Relaxed structures: Fm-3m PbF2(110) on Ia-3d Y3Al5O12(110)

4 cells of PbF2(110) on 1 of Y3Al5O12(110), with [1-11] along [1-1-1]; the film is strained by +1.6% and +1.6% in the plane and −1.7% along its normal. The learned potential PET-MAD placed the film on the substrate, for up to three pairs of terminations. DFT then relaxed up to 6 Å on each side of the interface, with the rest of the substrate held and the rest of the film rigid, and the same atoms of each slab alone.

The interface (50 Al, 72 F, 120 O, 36 Pb and 30 Y atoms), relaxed in r2SCAN+rVV10:
308
Lattice="10.3752 0 0 -3.4584 9.7819 0 0 0 53.76" pbc="T T F"
O 2.892 2.296 7.147
O 6.026 1.923 7.246
Y 6.268 4.743 7.501
Al 4.393 2.214 7.913
O -0.396 4.885 7.856
O 2.365 5.058 7.924
Y 1.126 3.179 8.015
O 9.148 1.067 8.142
Al 7.525 1.707 8.235
Y 0.945 6.583 8.341
O 2.607 8.514 8.254
O 4.731 6.338 8.483
Al 4.174 7.964 8.549
O 7.456 6.003 8.594
O 7.617 3.453 8.685
O 4.798 3.785 8.675
O 1.243 1.221 9.229
O 0.262 8.615 9.219
Al -1.569 4.86 9.279
Al 10.16 0.236 9.434
Al 3.474 4.933 9.354
Al 1.756 9.605 9.473
O 5.304 8.722 9.604
O 6.725 1.007 9.696
O 4.188 1.4 9.703
O 2.338 3.563 10.041
O -0.522 6.25 10.104
O -0.543 3.616 10.233
O 2.372 6.262 10.21
Al 2.487 1.818 10.265
Y 6.206 6.728 10.339
O -2.572 8.49 10.297
Al -0.863 7.964 10.369
Y 6.189 3.144 10.5
O 4.669 4.9 10.913
O 7.504 4.935 10.942
O 9.819 0.797 11.149
O 2.14 9.021 11.164
Al 9.49 2.49 11.509
Y 0.882 4.869 11.451
Y 7.756 0.021 11.583
Al 2.604 7.348 11.558
O 2.281 1.379 11.992
O 7.802 2.295 11.98
O 4.287 7.559 11.963
O -0.493 8.421 12.082
Al 4.314 4.298 12.528
Y -2.606 9.163 12.512
Y 4.281 0.581 12.591
O 5.27 2.787 12.56
Al 7.79 5.514 12.564
O 6.797 6.979 12.59
O 0.138 3.12 12.789
O 1.591 6.662 12.789
O 2.621 3.998 12.932
O -0.892 5.784 12.932
O 6.45 0.593 13.453
O 5.654 9.189 13.453
Al 1.729 2.446 13.621
Al 6.917 2.446 13.621
Al 0 7.336 13.621
Al 5.188 7.336 13.621
O 7.383 4.298 13.789
O 4.721 5.483 13.789
O 0.837 0.893 14.31
O 0.892 8.889 14.31
O 3.321 1.771 14.453
O -1.592 8.011 14.453
O 8.508 2.062 14.62
O 3.596 7.72 14.62
Al 9.511 0.611 14.68
Y -0.865 4.28 14.68
Y 2.594 5.502 14.68
Al 2.594 9.171 14.68
O 1.263 3.517 15.142
O 0.467 6.264 15.142
O 6.025 2.625 15.309
O 6.08 7.157 15.309
Y 2.594 0 15.739
Al 4.323 2.446 15.739
Y 6.052 4.891 15.739
Al -2.594 7.336 15.739
O 3.925 4.11 16.168
O 8.18 5.672 16.168
O 9.209 0.083 16.336
O 2.895 9.699 16.336
Y 7.781 1.834 16.797
Al 0.865 3.057 16.797
Al 0.865 6.725 16.797
Y 4.323 7.948 16.797
O -0.837 3.518 16.857
O 2.567 6.264 16.857
O 4.021 1.276 17.024
O -2.292 8.506 17.024
O 1.166 1.358 17.168
O 0.563 8.424 17.168
O 7.054 3.833 17.688
O 5.05 5.949 17.688
Al 0 0 17.856
Al 5.188 0 17.856
Al -1.729 4.891 17.856
Al 3.458 4.891 17.856
O 1.867 3.833 18.024
O -0.138 5.949 18.024
O 6.354 1.358 18.545
O 5.751 8.424 18.545
O 9.209 1.276 18.688
O 2.895 8.506 18.688
Y 2.594 1.834 18.915
Al 6.052 3.057 18.915
O 4.35 3.518 18.856
O 7.754 6.264 18.856
Al 6.052 6.725 18.915
Y -0.865 7.948 18.915
O 4.021 0.083 19.377
O -2.292 9.699 19.377
O -1.263 4.11 19.545
O 2.992 5.672 19.545
Y 7.781 0 19.974
Al -0.865 2.446 19.974
Y 0.865 4.891 19.974
Al 2.594 7.336 19.974
O 0.837 2.625 20.403
O 0.892 7.157 20.403
O 6.45 3.517 20.571
O 5.654 6.264 20.571
Al 4.323 0.611 21.033
Y 4.323 4.28 21.033
Y 7.781 5.502 21.033
Al -2.594 9.171 21.033
O 3.321 2.062 21.092
O -1.592 7.72 21.092
O 8.508 1.771 21.26
O 3.596 8.011 21.26
O 6.025 0.893 21.403
O 6.08 8.889 21.403
O 2.196 4.298 21.924
O -0.467 5.483 21.924
Al 1.729 2.446 22.092
Al 6.917 2.446 22.092
Al 0 7.336 22.092
Al 5.188 7.336 22.092
O 1.263 0.593 22.26
O 0.467 9.189 22.26
O 7.818 3.997 22.784
O 4.292 5.79 22.766
O 5.322 3.118 22.904
O 6.788 6.663 22.927
O 0.141 2.817 23.121
Al 2.583 5.517 23.13
O 1.588 6.965 23.119
Y 2.584 9.157 23.148
Y 9.504 0.631 23.152
Al -0.848 4.278 23.159
O 7.381 1.398 23.625
O 4.725 8.436 23.601
O 2.619 2.247 23.78
O -0.899 7.53 23.78
Al 4.315 2.447 24.183
Y 6.086 4.874 24.187
Al -2.584 7.323 24.22
Y -0.866 9.774 24.186
O 4.703 0.784 24.629
O -2.98 8.986 24.684
O -0.569 4.809 24.805
O 2.302 4.912 24.754
Al 4.314 7.959 25.246
Al 7.767 1.878 25.28
O 2.62 8.443 25.331
O 9.464 1.357 25.359
Y 0.874 3.106 25.351
Y 0.887 6.675 25.392
O 4.638 3.617 25.464
O 7.447 6.174 25.519
O 4.687 6.27 25.531
O 7.421 3.551 25.696
O 1.602 1.046 26.217
Al 3.507 4.944 26.183
O 0.131 8.759 26.242
Al 0.009 0.005 26.311
Al 5.158 0.029 26.299
Al -1.712 4.882 26.388
O 6.769 1.056 26.483
O 5.316 8.709 26.496
O -0.695 6.294 26.943
O 2.315 6.113 27.018
O 2.459 3.454 27.087
O -0.546 3.608 27.082
Y 6.088 6.626 27.336
O 4.403 1.355 27.376
Al 2.733 1.749 27.373
Y 5.877 3.105 27.448
Al -0.929 7.92 27.36
O -2.595 8.465 27.462
O 4.579 4.964 27.778
F 2.26 8.94 27.929
O 9.882 0.844 28.047
O 7.398 4.954 27.95
Y 7.729 0.013 28.212
Al -0.881 2.543 28.355
O 7.788 2.297 28.795
Pb 2.517 5.021 28.814
F 2.214 1.337 28.991
F 5.516 7.974 29.095
F -0.54 8.112 29.054
Pb -2.805 9.413 29.552
F -0.232 3.112 29.845
F 5.467 3.284 29.778
Pb 7.561 4.162 30.09
F 3.585 9.524 30.269
Pb 1.122 9.301 30.399
F 1.605 7.337 31.295
F -0.582 8.966 32
Pb 1.081 5.097 32.245
F -0.002 0.248 32.336
Pb 4.403 2.824 32.305
F 7.01 2.81 32.283
F 3.579 5.057 32.294
Pb 7.89 0.26 32.491
F 5.381 0.368 32.528
Pb -2.605 7.625 32.455
F 1.993 2.847 32.564
F 5.288 7.815 32.604
F -1.219 5.733 32.895
F 5.166 3.83 34.25
F 1.677 6.207 34.165
F 3.552 1.366 34.338
Pb 0.937 1.498 34.254
F 0.046 3.801 34.296
Pb 7.904 3.936 34.325
F 6.854 6.319 34.309
Pb 4.323 6.371 34.263
F -1.837 8.633 34.319
Pb 0.848 8.852 34.264
F 8.721 1.551 34.431
F 3.384 8.78 34.363
F -0.007 0.204 36.386
F 5.2 0.232 36.386
Pb 7.785 0.215 36.387
F 6.91 2.65 36.386
F 1.742 2.677 36.386
Pb 4.326 2.661 36.387
F -1.717 5.123 36.386
Pb 0.868 5.106 36.387
F 3.451 5.095 36.386
F -0.007 7.541 36.386
Pb -2.591 7.552 36.387
F 5.2 7.568 36.386
Pb 0.868 1.438 38.434
F 3.451 1.427 38.434
F 8.658 1.454 38.433
F -0.007 3.872 38.434
F 5.2 3.9 38.433
Pb 7.785 3.884 38.434
F 1.742 6.345 38.433
Pb 4.326 6.329 38.434
F 6.91 6.318 38.434
F -1.717 8.791 38.433
Pb 0.868 8.774 38.434
F 3.451 8.763 38.434
F -0.007 0.204 40.482
F 5.2 0.232 40.481
Pb 7.785 0.215 40.482
F 6.91 2.65 40.482
F 1.742 2.677 40.481
Pb 4.326 2.661 40.482
F -1.717 5.123 40.481
Pb 0.868 5.106 40.482
F 3.451 5.095 40.482
F -0.007 7.541 40.482
Pb -2.591 7.552 40.482
F 5.2 7.568 40.481
Pb 0.863 1.445 42.497
F 3.442 1.414 42.512
F 8.668 1.476 42.514
F -0.017 3.859 42.512
F 5.21 3.921 42.514
Pb 7.78 3.89 42.497
Pb 4.322 6.336 42.497
F 6.9 6.305 42.512
F 1.751 6.367 42.514
F -1.707 8.812 42.514
Pb 0.863 8.781 42.497
F 3.442 8.75 42.512
F 5.16 0.168 44.681
Pb 7.783 0.214 44.718
F 0.038 0.271 44.68
F 1.702 2.614 44.681
Pb 4.325 2.659 44.718
F 6.954 2.717 44.68
F -1.756 5.059 44.681
Pb 0.866 5.105 44.718
F 3.496 5.162 44.68
F 5.16 7.505 44.681
Pb -2.592 7.55 44.718
F 0.038 7.608 44.68
Pb 0.871 1.435 46.542
F 3.39 1.357 46.494
F 8.716 1.531 46.489
F -0.068 3.802 46.494
Pb 7.788 3.88 46.542
F 5.257 3.976 46.489
F 6.848 6.248 46.494
Pb 4.33 6.326 46.542
F 1.799 6.422 46.489
F 3.39 8.693 46.494
Pb 0.871 8.771 46.542
F -1.66 8.867 46.489

The strained slab of Fm-3m PbF2(110) alone (72 F and 36 Pb atoms), relaxed in r2SCAN+rVV10:
108
Lattice="10.3752 0 0 -3.4584 9.7819 0 0 0 30.24" pbc="T T F"
Pb 0.713 1.418 7.047
Pb 7.639 3.866 7.043
Pb 4.188 6.316 7.045
Pb 0.723 8.756 7.048
F 3.248 1.318 7.104
F 8.565 1.506 7.091
F -0.202 3.771 7.105
F 5.113 3.955 7.104
F 6.722 6.216 7.09
F 1.663 6.401 7.098
F 3.257 8.659 7.096
F -1.802 8.843 7.091
F 5.014 0.15 8.884
Pb 7.639 0.195 8.856
F 10.264 0.237 8.884
F 1.549 2.597 8.881
Pb 4.177 2.635 8.862
F 6.802 2.682 8.881
F 8.48 5.045 8.877
Pb 0.726 5.09 8.861
F 3.352 5.129 8.881
F 5.02 7.494 8.884
Pb 7.641 7.532 8.855
F -0.111 7.58 8.884
Pb 0.724 1.417 11.076
F 3.293 1.382 11.058
F 8.53 1.441 11.057
F -0.16 3.835 11.056
F 5.074 3.891 11.051
Pb 7.644 3.862 11.07
F 1.61 6.339 11.059
Pb 4.182 6.309 11.074
F 6.759 6.281 11.053
F 3.294 8.73 11.054
F -1.845 8.781 11.06
Pb 0.723 8.754 11.076
F 5.058 0.208 13.07
Pb 7.642 0.192 13.071
F 10.226 0.181 13.071
Pb 4.184 2.637 13.071
F 6.767 2.626 13.071
F 1.599 2.654 13.07
Pb 0.725 5.083 13.071
F 3.309 5.072 13.071
F 8.516 5.099 13.07
F -0.15 7.517 13.071
F 5.058 7.545 13.07
Pb 7.642 7.528 13.071
Pb 0.725 1.415 15.119
F 3.309 1.403 15.119
F 8.516 1.431 15.118
F -0.15 3.849 15.119
F 5.058 3.877 15.118
Pb 7.642 3.86 15.119
F 1.599 6.322 15.118
Pb 4.184 6.306 15.119
F 6.767 6.294 15.119
F 3.309 8.74 15.119
F -1.859 8.767 15.118
Pb 0.725 8.751 15.119
F 5.058 0.208 17.166
Pb 7.642 0.192 17.167
F 10.226 0.181 17.166
Pb 4.184 2.637 17.167
F 6.767 2.626 17.166
F 1.599 2.654 17.166
Pb 0.725 5.083 17.167
F 3.309 5.072 17.166
F 8.516 5.099 17.166
F -0.15 7.517 17.166
F 5.058 7.545 17.166
Pb 7.642 7.528 17.167
Pb 0.721 1.422 19.181
F 3.299 1.391 19.196
F 8.526 1.452 19.198
F -0.159 3.836 19.196
F 5.067 3.898 19.198
Pb 7.638 3.867 19.181
F 1.609 6.343 19.198
Pb 4.179 6.312 19.181
F 6.758 6.282 19.196
F 3.299 8.727 19.196
F -1.85 8.789 19.198
Pb 0.721 8.758 19.181
F 5.018 0.145 21.365
Pb 7.641 0.191 21.402
F 10.271 0.248 21.365
F 1.56 2.59 21.365
Pb 4.183 2.636 21.402
F 6.812 2.693 21.365
F 8.477 5.036 21.365
Pb 0.724 5.081 21.402
F 3.354 5.139 21.365
F 5.018 7.481 21.365
Pb 7.641 7.527 21.402
F -0.105 7.584 21.365
F 3.248 1.333 23.179
Pb 0.729 1.411 23.226
F 8.573 1.507 23.173
F -0.211 3.779 23.179
Pb 7.646 3.857 23.226
F 5.115 3.953 23.173
F 6.706 6.224 23.179
Pb 4.187 6.302 23.226
F 1.657 6.398 23.173
Pb 0.729 8.748 23.226
F 3.248 8.67 23.179
F -1.802 8.844 23.173
